Relaxed structures from a DFT study of an O vacancy in amorphous In-Zn oxide (In:Zn = 1:5)

They can include metastable forms and reference structures, such as a clean host or a free molecule. Learned potentials proposed many of the starting structures, and made any amorphous part.

A periodic cell (In12O77Zn60, charge +2), relaxed in r2SCAN:
149
Lattice="12.2446 0 0 0 12.2446 0 0 0 12.2446" pbc="T T T"
O 9.437 11.069 0.082
Zn 3.166 5.988 0.49
Zn 7.644 10.22 0.499
In 9.45 6.206 0.622
O 5.927 10.98 0.601
In 5.878 0.916 0.779
Zn 7.676 3.226 0.766
O 1.159 6.473 0.807
O 3.772 0.596 0.915
Zn 11.875 1.679 0.872
O 3.849 7.865 0.867
O 5.611 3.076 0.993
O 1.116 2.981 1.133
O 0.715 0.072 1.152
Zn 3.959 10.845 1.227
Zn 11.636 8.972 1.415
O 1.262 9.693 1.636
O 10.208 1.269 1.717
Zn 2.224 1.441 1.663
Zn 0.514 4.743 1.673
In 5.652 6.745 1.678
Zn 2.097 7.984 1.773
O 10.744 4.9 1.876
O 10.433 7.595 1.918
O 7.828 6.437 2.026
O 4.021 5.332 2.177
In 9.676 11.594 2.277
O 8.091 10.099 2.419
Zn 10.177 3.089 2.535
Zn 8.6 8.21 2.535
O 8.225 3.217 2.604
Zn 5.021 3.679 2.815
O 6.191 0.629 2.94
O 11.085 10.178 2.912
O 4.431 10.636 3.091
Zn 6.439 10.874 3.082
In 0.773 11.214 3.093
Zn 11.306 6.275 3.245
Zn 8.07 5.02 3.361
O 2.281 0.501 3.458
O 5.64 7.754 3.521
O 0.885 5.212 3.575
O 2.537 7.708 3.624
Zn 2.767 5.739 3.668
Zn 7.646 1.702 3.753
Zn 4.059 8.9 3.869
In 4.302 0.485 3.99
O 6.229 4.715 4.039
O 8.983 0.22 4.081
O 4.221 2.587 4.229
O 11.03 3.035 4.262
O 12.005 0.161 4.523
O 8.804 8.081 4.478
Zn 10.464 9.087 4.46
Zn 10.465 1.241 4.83
O 11.573 7.443 4.785
Zn 1.145 8.207 4.829
Zn 6.96 8.558 4.796
Zn 0.412 3.921 4.923
Zn 5.474 6.261 4.875
O 1.168 10.133 4.998
O 6.833 10.454 5.013
Zn 1.427 0.975 5.15
O 8.874 5.03 5.194
O 3.716 5.509 5.429
O 7.826 2.361 5.547
Zn 8.55 11.27 5.545
Zn 7.075 4.097 5.695
O 1.635 2.726 5.918
Zn 10.038 3.661 5.903
Zn 8.655 6.772 5.947
O 4.085 8.91 5.873
O 4.005 11.846 5.921
O 10.196 10.25 6.03
In 3.647 3.428 6.08
Zn 11.95 11.105 6.081
O 6.688 7.162 6.185
Zn 2.676 10.344 6.179
Zn 5.383 10.389 6.214
Zn 3.431 7.115 6.546
O 11.736 4.544 6.679
O 1.487 7.48 6.663
O 10.524 1.9 6.766
In 11.752 6.585 6.763
Zn 6.98 1.451 6.981
O 0.852 0.106 7.054
Zn 0.174 2.012 7.221
O 5.125 2.082 7.182
O 8.044 12.041 7.26
O 9.82 7.229 7.449
O 6.732 4.606 7.55
Zn 10.012 9.161 7.641
Zn 4.504 0.289 7.746
Zn 6.312 6.53 7.981
Zn 9.423 1.003 8.075
O 5.608 10.725 8.148
O 3.454 4.122 8.202
O 2.66 9.938 8.169
O 4.38 7.092 8.302
O 11.841 9.606 8.281
Zn 5.338 3.552 8.502
Zn 8.303 3.95 8.473
Zn 7.504 10.687 8.517
In 1.262 8.393 8.574
Zn 4.443 9.116 8.593
Zn 1.806 11.682 8.621
O 7.879 2.099 8.707
Zn 11.971 4.52 8.84
O 0.05 6.562 8.878
O 3.182 0.698 9.042
O 0.608 2.719 8.975
Zn 2.607 2.591 9.108
O 9.933 4.555 9.165
O 8.975 9.722 9.227
Zn 9.474 6.5 9.294
Zn 11.301 11.064 9.274
Zn 3.409 5.867 9.461
O 10.254 0.301 9.65
O 7.479 6.562 9.557
Zn 11.948 1.383 10.054
O 0.651 11.86 10.224
Zn 6.88 1.765 10.299
O 5.939 3.559 10.328
O 2.148 7.655 10.335
O 5.247 9.033 10.405
O 5.487 0.485 10.771
Zn 6.985 5.105 10.881
Zn 6.668 7.791 10.931
Zn 5.393 10.851 10.893
Zn 10.335 3.907 11.029
O 12.196 4.702 10.997
O 10.301 7.043 11.047
Zn 3.497 0.592 11.056
O 2.9 2.435 11.081
O 3.152 5.002 11.137
In 0.245 6.815 11.096
In 9.806 9.21 11.117
Zn 3.537 8.614 11.351
O 10.905 2.134 11.479
Zn 1.51 3.694 11.495
Zn 9.517 0.706 11.662
Zn 4.466 3.551 11.662
O 11.876 9.208 11.662
O 3.163 10.591 11.664
O 8.63 4.529 11.869
O 5.876 6.281 11.938
In 1.074 10.802 11.988
O 7.751 1.494 12.059
O 8.097 8.466 12.077

A periodic cell (In12O77Zn60, charge +2), relaxed in HSE06:
149
Lattice="12.2446 0 0 0 12.2446 0 0 0 12.2446" pbc="T T T"
O 9.389 11.093 0.103
Zn 3.177 6.016 0.453
Zn 7.622 10.229 0.526
In 9.47 6.2 0.637
O 5.915 11.007 0.612
In 5.878 0.931 0.786
Zn 7.676 3.234 0.767
O 1.164 6.454 0.797
O 3.784 0.641 0.946
Zn 11.877 1.663 0.866
O 3.841 7.874 0.87
O 5.613 3.083 0.98
O 1.113 2.979 1.127
O 0.724 0.068 1.163
Zn 3.958 10.898 1.251
Zn 11.59 9.014 1.402
O 1.236 9.69 1.633
O 10.222 1.265 1.735
Zn 2.212 1.443 1.689
Zn 0.513 4.738 1.68
In 5.644 6.746 1.675
Zn 2.076 7.983 1.764
O 10.745 4.905 1.881
O 10.435 7.596 1.92
O 7.826 6.439 2.007
O 4.024 5.34 2.158
In 9.663 11.6 2.277
O 8.086 10.099 2.432
Zn 10.176 3.09 2.545
Zn 8.6 8.207 2.531
O 8.229 3.222 2.6
Zn 5.018 3.687 2.804
O 6.186 0.637 2.948
O 11.068 10.195 2.917
O 4.436 10.639 3.104
Zn 6.442 10.887 3.105
In 0.762 11.209 3.095
Zn 11.315 6.282 3.253
Zn 8.062 5.024 3.352
O 2.282 0.479 3.466
O 5.645 7.744 3.509
O 0.889 5.208 3.576
O 2.528 7.708 3.615
Zn 7.659 1.703 3.749
Zn 2.771 5.746 3.655
Zn 4.062 8.888 3.856
In 4.298 0.483 3.979
O 6.231 4.706 4.04
O 8.986 0.216 4.079
O 4.208 2.579 4.208
O 11.045 3.022 4.26
O 12.015 0.147 4.53
O 8.809 8.077 4.47
Zn 10.469 9.081 4.466
Zn 10.479 1.229 4.831
O 11.579 7.438 4.803
Zn 1.15 8.201 4.839
Zn 6.965 8.54 4.795
Zn 0.423 3.911 4.922
Zn 5.477 6.253 4.866
O 1.173 10.127 4.988
O 6.84 10.431 5.021
Zn 1.444 0.94 5.167
O 8.891 5.038 5.179
O 3.719 5.497 5.425
O 7.856 2.37 5.539
Zn 8.56 11.255 5.538
Zn 7.11 4.104 5.685
O 1.649 2.712 5.908
Zn 10.057 3.66 5.882
Zn 8.679 6.775 5.943
O 4.091 8.894 5.862
O 4.002 11.84 5.902
In 3.652 3.41 6.048
O 10.203 10.24 6.035
Zn 11.963 11.091 6.084
O 6.7 7.143 6.179
Zn 2.683 10.326 6.171
Zn 5.375 10.386 6.2
Zn 3.422 7.111 6.543
O 11.743 4.554 6.671
O 1.484 7.487 6.682
O 10.527 1.895 6.77
In 11.768 6.582 6.777
Zn 7.012 1.447 6.958
O 0.865 0.1 7.055
O 5.145 2.051 7.135
Zn 0.177 2.002 7.214
O 8.057 12.035 7.25
O 6.756 4.596 7.543
O 9.843 7.224 7.455
Zn 4.502 0.276 7.726
Zn 10.032 9.159 7.657
Zn 6.327 6.516 7.971
Zn 9.43 0.989 8.08
O 5.615 10.704 8.131
O 3.491 4.055 8.165
O 2.66 9.925 8.155
O 4.371 7.064 8.305
O 11.853 9.617 8.283
Zn 5.388 3.49 8.461
Zn 8.31 3.925 8.485
Zn 7.51 10.684 8.495
In 1.254 8.4 8.589
Zn 4.434 9.113 8.597
Zn 1.816 11.672 8.624
O 7.872 2.083 8.712
Zn 11.963 4.513 8.836
O 0.086 6.544 8.878
O 3.198 0.682 9.034
O 0.602 2.712 8.968
Zn 2.594 2.555 9.092
O 9.928 4.561 9.175
O 8.966 9.71 9.23
Zn 9.47 6.504 9.31
Zn 11.334 11.047 9.334
Zn 3.512 5.708 9.374
O 7.472 6.572 9.562
O 10.259 0.284 9.654
Zn 11.936 1.378 10.051
O 0.675 11.874 10.236
Zn 6.869 1.774 10.313
O 5.941 3.579 10.305
O 1.986 7.861 10.449
O 5.206 9.046 10.413
O 5.48 0.495 10.787
Zn 6.985 5.123 10.895
Zn 6.631 7.797 10.929
Zn 5.356 10.86 10.926
Zn 10.336 3.905 11.037
O 12.195 4.696 10.995
Zn 3.493 0.605 11.067
O 2.906 2.45 11.062
O 3.147 5.026 11.098
In 0.242 6.791 11.094
O 10.314 7.062 11.071
In 9.754 9.228 11.129
Zn 3.5 8.663 11.378
O 10.9 2.127 11.481
Zn 1.514 3.695 11.499
Zn 4.471 3.553 11.642
Zn 9.505 0.71 11.665
O 11.776 9.341 11.683
O 3.152 10.654 11.691
O 8.634 4.547 11.877
O 5.858 6.286 11.946
In 1.063 10.807 11.997
O 7.741 1.505 12.065
O 8.058 8.49 12.065

A periodic cell (In12O77Zn60, charge +2), relaxed in r2SCAN:
149
Lattice="12.2446 0 0 0 12.2446 0 0 0 12.2446" pbc="T T T"
Zn 3.683 5.944 0.058
O 9.145 11.162 0.095
O 5.794 11.317 0.272
Zn 7.35 10.278 0.392
In 9.574 6.154 0.538
Zn 7.758 3.216 0.666
O 3.789 0.9 0.836
O 3.903 7.825 0.794
Zn 11.92 1.58 0.864
In 5.932 1.029 0.988
O 5.718 3.147 1.038
O 0.603 6.899 1.021
O 0.844 0.03 1.176
O 1.046 3.006 1.25
O 10.016 8.106 1.171
Zn 3.961 11.101 1.217
Zn 0.314 4.932 1.619
In 5.724 6.776 1.63
Zn 11.788 8.592 1.603
O 1.256 9.611 1.572
Zn 2.183 7.87 1.672
Zn 2.202 1.518 1.818
O 7.819 6.368 1.884
O 10.445 1.151 2.031
O 4.063 5.332 2.041
O 10.58 5.058 2.088
In 9.613 11.394 2.154
O 7.9 10.062 2.286
Zn 10.232 3.133 2.442
Zn 8.487 8.2 2.405
O 8.281 3.14 2.52
Zn 5.017 3.742 2.818
O 11.107 10.071 2.897
O 4.47 10.703 3.028
O 6.228 0.655 3.058
In 0.806 11.124 3.065
Zn 6.458 10.88 3.209
Zn 8.133 4.997 3.273
O 2.378 0.443 3.5
Zn 2.734 5.702 3.524
O 5.701 7.777 3.47
O 0.874 5.105 3.558
O 2.591 7.675 3.553
Zn 7.788 1.683 3.762
Zn 4.088 8.922 3.777
Zn 11.078 5.793 3.905
O 8.969 0.103 3.998
O 6.316 4.697 4.019
Zn 10.683 1.051 4.087
In 4.369 0.482 4.158
O 4.237 2.601 4.198
O 11.1 2.927 4.199
O 8.865 7.985 4.312
Zn 10.497 9.018 4.461
O 12.091 12.233 4.64
Zn 5.476 6.279 4.773
Zn 1.189 8.18 4.757
Zn 7.062 8.502 4.836
Zn 0.489 3.789 4.913
O 9.348 5.128 4.85
O 11.634 7.411 4.851
O 1.328 10.105 4.96
O 6.924 10.393 5.021
Zn 1.507 0.836 5.182
O 3.727 5.506 5.321
O 8.004 2.514 5.532
Zn 8.632 11.24 5.564
Zn 9.886 3.382 5.68
Zn 6.884 4.062 5.718
O 4.138 8.893 5.752
O 1.665 2.617 5.94
Zn 8.84 6.702 5.868
In 3.622 3.449 6.025
O 10.207 10.165 6.012
O 6.846 6.972 6.064
O 4.277 11.817 6.106
Zn 2.806 10.339 6.199
Zn 12.076 10.883 6.216
Zn 5.533 10.245 6.328
Zn 3.437 7.151 6.435
O 11.815 4.685 6.473
O 1.563 7.699 6.673
In 11.989 6.65 6.937
Zn 7.11 1.497 6.963
O 1.096 12.235 7.046
O 5.242 2.209 7.051
O 10.651 2.222 7.112
O 8.115 12.08 7.233
Zn 0.292 1.726 7.259
O 6.711 4.635 7.536
O 9.956 7.184 7.466
Zn 9.999 9.156 7.665
Zn 4.716 0.46 7.892
Zn 6.264 6.625 7.89
O 6.26 9.486 7.897
Zn 9.493 1 8.079
O 3.382 4.094 8.121
O 11.938 9.788 8.077
Zn 11.418 3.86 8.175
O 4.237 6.956 8.247
O 2.864 10.034 8.202
Zn 5.281 3.618 8.481
Zn 8.255 4.006 8.496
Zn 4.539 8.929 8.55
Zn 7.515 10.754 8.63
O 7.963 2.151 8.68
In 1.335 8.651 8.667
Zn 1.979 11.76 8.716
O 0.764 6.56 8.937
O 0.539 2.679 9.011
Zn 2.516 2.652 9.113
Zn 2.791 5.778 9.065
O 3.339 0.861 9.158
O 9.926 4.579 9.172
Zn 9.403 6.551 9.291
O 9.143 9.796 9.309
O 6.053 12.114 9.393
O 7.394 6.492 9.531
Zn 11.037 10.772 9.522
O 10.342 0.29 9.637
Zn 6.825 1.557 10.123
Zn 11.959 1.306 10.156
O 5.876 3.403 10.303
O 5.034 9.049 10.435
O 1.104 12.21 10.443
Zn 5.142 10.988 10.672
Zn 6.92 5.023 10.834
Zn 6.419 7.744 10.762
O 1.618 8.563 10.773
O 10.367 7.061 10.911
Zn 10.379 3.863 10.987
O 2.395 5.55 10.998
O 2.871 2.72 11.088
In 0.397 6.723 11.094
Zn 2.912 0.684 11.197
O 11.496 9.931 11.216
Zn 9.408 0.622 11.45
Zn 3.418 8.79 11.428
In 9.627 9.089 11.39
O 10.798 2.058 11.568
Zn 4.55 3.273 11.748
Zn 1.409 3.812 11.652
O 11.969 4.769 11.672
O 3.208 10.83 11.695
O 8.617 4.538 11.784
O 5.649 6.105 11.849
O 7.615 1.477 11.929
O 7.681 8.537 11.939
In 1.032 10.658 11.934

A periodic cell (In12O77Zn60, charge +2), relaxed in HSE06:
149
Lattice="12.2446 0 0 0 12.2446 0 0 0 12.2446" pbc="T T T"
Zn 3.682 5.975 0.053
O 9.164 11.175 0.111
O 5.8 11.324 0.271
Zn 7.372 10.303 0.396
In 9.565 6.161 0.544
Zn 7.747 3.212 0.665
O 3.799 0.906 0.824
O 3.893 7.833 0.8
Zn 11.924 1.58 0.868
In 5.931 1.023 0.996
O 5.708 3.129 1.038
O 0.602 6.91 1.008
O 0.846 0.029 1.183
O 10.007 8.102 1.163
Zn 3.97 11.114 1.216
O 1.051 3.006 1.251
Zn 0.301 4.944 1.618
In 5.708 6.763 1.643
Zn 11.779 8.604 1.575
O 1.249 9.624 1.573
Zn 2.171 7.885 1.678
Zn 2.206 1.508 1.813
O 7.804 6.38 1.875
O 10.442 1.153 2.026
O 4.065 5.335 2.049
O 10.568 5.067 2.085
In 9.62 11.394 2.157
O 7.904 10.074 2.286
Zn 8.485 8.209 2.396
O 8.278 3.143 2.517
Zn 10.222 3.14 2.452
Zn 5.016 3.74 2.825
O 11.105 10.075 2.889
O 4.476 10.702 3.029
O 6.22 0.655 3.058
In 0.806 11.122 3.063
Zn 6.462 10.881 3.217
Zn 8.13 5.005 3.263
O 2.391 0.432 3.496
Zn 2.731 5.706 3.534
O 5.7 7.771 3.464
O 0.869 5.104 3.556
O 2.583 7.676 3.554
Zn 7.792 1.678 3.755
Zn 4.09 8.917 3.776
Zn 11.077 5.791 3.91
O 8.977 0.102 3.99
O 6.319 4.701 4.018
Zn 10.698 1.046 4.065
In 4.37 0.478 4.155
O 4.243 2.59 4.211
O 11.097 2.926 4.199
O 8.869 7.986 4.302
Zn 10.5 9.018 4.461
O 12.104 12.233 4.619
Zn 5.479 6.276 4.772
Zn 1.188 8.182 4.767
Zn 7.066 8.489 4.83
Zn 0.486 3.789 4.914
O 9.34 5.127 4.853
O 11.633 7.409 4.859
O 1.328 10.108 4.956
O 6.932 10.378 5.021
Zn 1.519 0.823 5.178
O 3.732 5.495 5.328
O 8.002 2.509 5.527
Zn 8.637 11.24 5.562
Zn 9.882 3.37 5.669
Zn 6.91 4.07 5.71
O 4.138 8.885 5.749
O 1.675 2.613 5.922
Zn 8.854 6.712 5.864
In 3.623 3.439 6.025
O 10.218 10.165 6.013
O 6.853 6.965 6.065
O 4.274 11.818 6.093
Zn 2.81 10.325 6.199
Zn 12.079 10.889 6.208
Zn 5.531 10.247 6.313
Zn 3.427 7.146 6.441
O 11.828 4.692 6.479
O 1.554 7.691 6.681
In 11.992 6.646 6.936
Zn 7.117 1.505 6.966
O 1.083 12.243 7.039
O 5.239 2.201 7.055
O 10.648 2.227 7.113
Zn 0.295 1.741 7.244
O 8.121 12.083 7.228
O 6.72 4.627 7.532
O 9.974 7.186 7.469
Zn 10.028 9.159 7.673
Zn 4.703 0.46 7.896
Zn 6.267 6.611 7.888
O 6.241 9.509 7.897
Zn 9.494 1 8.086
O 3.383 4.08 8.114
O 11.947 9.796 8.101
Zn 11.409 3.86 8.171
O 4.237 6.949 8.245
O 2.846 10.017 8.199
Zn 5.286 3.615 8.472
Zn 8.254 3.995 8.506
Zn 4.533 8.923 8.548
Zn 7.519 10.755 8.616
O 7.962 2.147 8.683
In 1.325 8.644 8.672
Zn 1.959 11.748 8.707
O 0.76 6.564 8.938
O 0.534 2.673 8.999
Zn 2.509 2.644 9.112
Zn 2.791 5.768 9.064
O 3.317 0.846 9.15
O 9.923 4.576 9.178
Zn 9.406 6.546 9.297
O 9.155 9.795 9.311
O 6.047 12.12 9.397
O 7.39 6.49 9.534
O 10.339 0.288 9.643
Zn 11.039 10.769 9.555
Zn 11.953 1.307 10.146
Zn 6.827 1.556 10.125
O 5.88 3.412 10.3
O 5.02 9.048 10.432
O 1.084 12.194 10.441
Zn 5.156 10.977 10.675
Zn 6.42 7.756 10.769
O 1.612 8.546 10.763
Zn 6.911 5.04 10.852
O 10.366 7.058 10.921
Zn 10.384 3.877 11.002
O 2.404 5.54 10.999
O 2.868 2.707 11.082
In 0.404 6.717 11.092
Zn 2.896 0.673 11.185
O 11.495 9.925 11.253
Zn 3.407 8.806 11.432
In 9.631 9.082 11.386
Zn 9.416 0.633 11.463
O 10.81 2.066 11.567
Zn 4.556 3.237 11.735
Zn 1.421 3.813 11.667
O 11.98 4.778 11.676
O 3.191 10.832 11.705
O 8.614 4.548 11.798
O 7.603 1.473 11.936
O 5.65 6.126 11.867
O 7.69 8.574 11.912
In 1.026 10.669 11.945

A periodic cell (In12O77Zn60, charge +2), relaxed in r2SCAN:
149
Lattice="12.2446 0 0 0 12.2446 0 0 0 12.2446" pbc="T T T"
O 9.318 11.159 0.145
O 5.784 11.409 0.217
Zn 3.171 6.016 0.385
Zn 7.436 10.486 0.418
In 9.499 6.135 0.616
Zn 7.732 3.251 0.688
O 1.151 6.458 0.781
O 3.807 7.884 0.832
Zn 11.864 1.686 0.895
In 5.912 1.124 1.022
O 5.663 3.228 0.984
O 1.085 3.014 1.184
O 10.037 8.073 1.24
Zn 4.023 11.067 1.243
O 0.727 0.101 1.289
O 3.909 0.807 1.538
In 5.637 6.772 1.556
Zn 11.587 8.926 1.631
O 1.095 9.618 1.635
O 10.177 1.28 1.707
Zn 0.497 4.82 1.732
Zn 2.069 7.958 1.755
Zn 2.173 1.522 1.871
O 7.791 6.421 1.903
O 10.731 5.008 1.965
O 3.999 5.369 2.137
Zn 8.402 8.304 2.345
O 7.929 10.208 2.311
In 9.603 11.604 2.284
Zn 10.197 3.077 2.549
O 8.251 3.246 2.545
Zn 4.988 3.748 2.799
O 11.026 10.215 2.998
O 6.316 0.703 3.084
O 4.502 10.65 3.06
In 0.732 11.206 3.207
Zn 8.084 5.063 3.311
Zn 6.465 10.954 3.264
O 5.671 7.75 3.424
O 2.236 0.463 3.633
Zn 2.735 5.739 3.649
O 2.538 7.707 3.593
O 0.875 5.133 3.659
Zn 7.794 1.79 3.814
Zn 11.084 5.817 3.777
Zn 4.088 8.896 3.801
In 4.3 0.517 3.951
O 6.288 4.692 4.041
O 9.008 0.241 4.132
O 4.202 2.626 4.183
O 11.104 2.959 4.237
O 8.814 8.05 4.249
Zn 10.438 9.049 4.494
O 12.006 0.039 4.714
O 9.413 5.234 4.794
Zn 5.445 6.281 4.755
O 11.599 7.435 4.785
Zn 1.172 8.199 4.84
Zn 6.999 8.515 4.772
Zn 10.538 1.177 4.907
Zn 0.478 3.804 4.994
O 6.931 10.391 5.045
O 1.277 10.115 5.051
Zn 1.451 0.855 5.335
O 3.74 5.497 5.39
O 8.101 2.627 5.573
Zn 8.626 11.215 5.578
Zn 6.88 4.084 5.734
Zn 10.016 3.61 5.835
Zn 8.775 6.769 5.798
O 4.144 8.848 5.783
O 1.695 2.678 6.002
O 6.807 7.004 6.028
O 4.259 11.82 6.016
In 3.677 3.42 6.05
O 10.202 10.164 6.06
Zn 2.846 10.344 6.165
Zn 5.522 10.272 6.329
Zn 12.032 10.952 6.296
Zn 3.45 7.113 6.514
O 11.737 4.54 6.667
O 1.522 7.486 6.677
O 10.6 1.891 6.807
In 11.797 6.591 6.789
Zn 7.251 1.508 6.949
O 5.366 2.183 7.004
O 0.934 0.118 7.135
O 8.164 12.061 7.249
Zn 0.214 1.996 7.308
O 9.832 7.23 7.405
O 6.85 4.67 7.551
Zn 10.026 9.165 7.718
Zn 4.782 0.435 7.791
Zn 6.423 6.677 7.892
O 6.236 9.569 7.935
Zn 9.576 0.924 8.142
O 11.968 9.767 8.118
O 3.564 4.001 8.182
O 2.8 9.921 8.16
O 4.399 6.96 8.272
Zn 5.49 3.532 8.447
Zn 8.438 3.981 8.41
In 1.287 8.461 8.576
Zn 4.524 8.967 8.578
Zn 7.583 10.766 8.626
Zn 1.903 11.643 8.611
O 8.081 2.152 8.687
Zn 12.027 4.516 8.817
O 0.147 6.553 8.869
O 3.338 0.689 9.015
O 0.69 2.74 9.037
Zn 2.672 2.539 9.134
O 10.016 4.634 9.144
Zn 9.45 6.558 9.274
Zn 3.584 5.646 9.372
O 9.193 9.806 9.366
O 6.151 12.207 9.353
O 7.457 6.61 9.553
Zn 11.171 10.755 9.608
O 10.402 0.242 9.715
Zn 11.999 1.348 10.073
Zn 6.936 1.618 10.155
O 5.974 3.446 10.3
O 1.007 12.094 10.365
O 1.897 8 10.518
O 5.028 9.13 10.469
Zn 5.418 10.987 10.591
Zn 6.973 5.099 10.812
Zn 6.458 7.825 10.828
Zn 2.925 0.424 10.979
Zn 10.366 3.893 10.958
O 12.221 4.673 11.012
O 10.298 7.03 11.014
O 3.119 4.946 11.067
In 0.231 6.773 11.052
O 2.957 2.329 11.17
O 11.681 9.641 11.241
Zn 3.393 8.817 11.427
In 9.636 9.119 11.408
O 10.912 2.14 11.487
Zn 1.517 3.629 11.528
Zn 4.498 3.529 11.63
Zn 9.512 0.723 11.652
O 8.647 4.529 11.788
O 5.75 6.225 11.813
O 3.05 10.848 11.825
O 7.643 1.49 11.982
O 7.688 8.696 12.01
In 0.912 10.835 12.077

A periodic cell (In12O77Zn60, charge +2), relaxed in HSE06:
149
Lattice="12.2446 0 0 0 12.2446 0 0 0 12.2446" pbc="T T T"
O 9.293 11.178 0.162
O 5.788 11.431 0.221
Zn 3.182 6.021 0.387
Zn 7.432 10.496 0.439
In 9.501 6.148 0.624
Zn 7.726 3.257 0.687
O 1.16 6.44 0.767
O 3.797 7.885 0.834
Zn 11.871 1.675 0.897
In 5.918 1.128 1.039
O 5.66 3.218 0.982
O 1.088 3.017 1.188
O 10.018 8.076 1.221
Zn 4.037 11.092 1.246
O 0.748 0.106 1.288
O 3.921 0.824 1.549
Zn 11.548 9.048 1.47
In 5.633 6.773 1.564
O 1.112 9.637 1.623
O 10.199 1.283 1.738
Zn 0.492 4.821 1.745
Zn 2.043 7.957 1.746
Zn 2.175 1.517 1.882
O 7.788 6.429 1.899
O 10.727 5.024 1.965
O 4.013 5.373 2.143
O 7.931 10.214 2.321
In 9.597 11.615 2.284
Zn 8.418 8.311 2.351
O 8.251 3.246 2.543
Zn 10.193 3.089 2.555
Zn 4.991 3.747 2.805
O 11.026 10.226 2.957
O 6.313 0.704 3.091
O 4.51 10.651 3.063
In 0.734 11.194 3.197
Zn 8.08 5.066 3.302
Zn 6.471 10.956 3.28
O 5.674 7.744 3.419
O 2.249 0.435 3.629
Zn 2.739 5.747 3.65
O 2.527 7.709 3.582
O 0.879 5.134 3.664
Zn 7.803 1.787 3.814
Zn 11.081 5.821 3.785
Zn 4.088 8.888 3.789
In 4.301 0.511 3.948
O 6.293 4.688 4.047
O 9.011 0.234 4.133
O 4.202 2.613 4.188
O 11.111 2.963 4.237
O 8.83 8.059 4.251
Zn 10.464 9.054 4.468
O 12.017 0.037 4.688
O 9.405 5.235 4.797
Zn 5.454 6.276 4.753
O 11.599 7.427 4.808
Zn 1.171 8.192 4.841
Zn 7.009 8.497 4.769
Zn 10.552 1.175 4.89
Zn 0.484 3.806 4.998
O 1.27 10.109 5.043
O 6.941 10.371 5.05
Zn 1.458 0.846 5.32
O 3.747 5.487 5.392
O 8.11 2.622 5.574
Zn 8.634 11.203 5.581
Zn 6.925 4.099 5.733
Zn 10.03 3.605 5.823
Zn 8.805 6.787 5.799
O 4.141 8.834 5.772
O 1.706 2.67 5.989
In 3.681 3.41 6.04
O 6.826 6.988 6.027
O 4.257 11.81 6.006
O 10.224 10.155 6.054
Zn 2.846 10.328 6.157
Zn 5.518 10.261 6.311
Zn 12.035 10.958 6.278
Zn 3.441 7.105 6.515
O 11.741 4.549 6.666
O 1.516 7.491 6.69
O 10.604 1.878 6.799
In 11.808 6.586 6.8
Zn 7.258 1.509 6.945
O 5.364 2.166 6.997
O 0.937 0.108 7.116
O 8.164 12.055 7.245
Zn 0.218 1.981 7.293
O 9.86 7.235 7.416
O 6.859 4.661 7.554
Zn 10.061 9.173 7.729
Zn 4.767 0.429 7.789
Zn 6.424 6.662 7.889
O 6.219 9.578 7.931
Zn 9.575 0.917 8.135
O 3.571 3.975 8.163
O 11.972 9.777 8.184
O 2.788 9.905 8.151
O 4.394 6.946 8.27
Zn 5.501 3.514 8.431
Zn 8.43 3.961 8.437
In 1.282 8.461 8.582
Zn 4.519 8.957 8.57
Zn 7.569 10.767 8.619
Zn 1.886 11.627 8.601
O 8.073 2.137 8.691
Zn 12.017 4.505 8.814
O 0.183 6.54 8.87
O 3.315 0.68 8.999
O 0.674 2.724 9.025
Zn 2.652 2.531 9.12
O 10.008 4.629 9.154
Zn 3.588 5.604 9.345
Zn 9.45 6.553 9.282
O 9.2 9.806 9.373
O 6.132 12.196 9.367
O 7.454 6.607 9.556
O 10.392 0.247 9.719
Zn 11.166 10.756 9.674
Zn 11.986 1.345 10.076
Zn 6.926 1.606 10.159
O 5.977 3.455 10.29
O 0.993 12.077 10.36
O 5.003 9.121 10.459
O 1.814 8.081 10.553
Zn 5.394 10.977 10.61
Zn 6.97 5.11 10.828
Zn 6.436 7.822 10.829
Zn 2.913 0.437 10.951
Zn 10.368 3.894 10.973
O 12.226 4.664 11.003
In 0.238 6.745 11.047
O 10.317 7.042 11.016
O 3.126 4.954 11.063
O 2.956 2.337 11.151
Zn 3.378 8.816 11.431
In 9.593 9.112 11.398
O 11.621 9.708 11.401
O 10.911 2.135 11.498
Zn 1.528 3.637 11.547
Zn 9.503 0.724 11.649
Zn 4.503 3.525 11.618
O 8.653 4.548 11.805
O 5.75 6.231 11.834
O 3.073 10.872 11.813
O 7.631 1.498 11.988
O 7.66 8.723 11.986
In 0.957 10.856 12.082
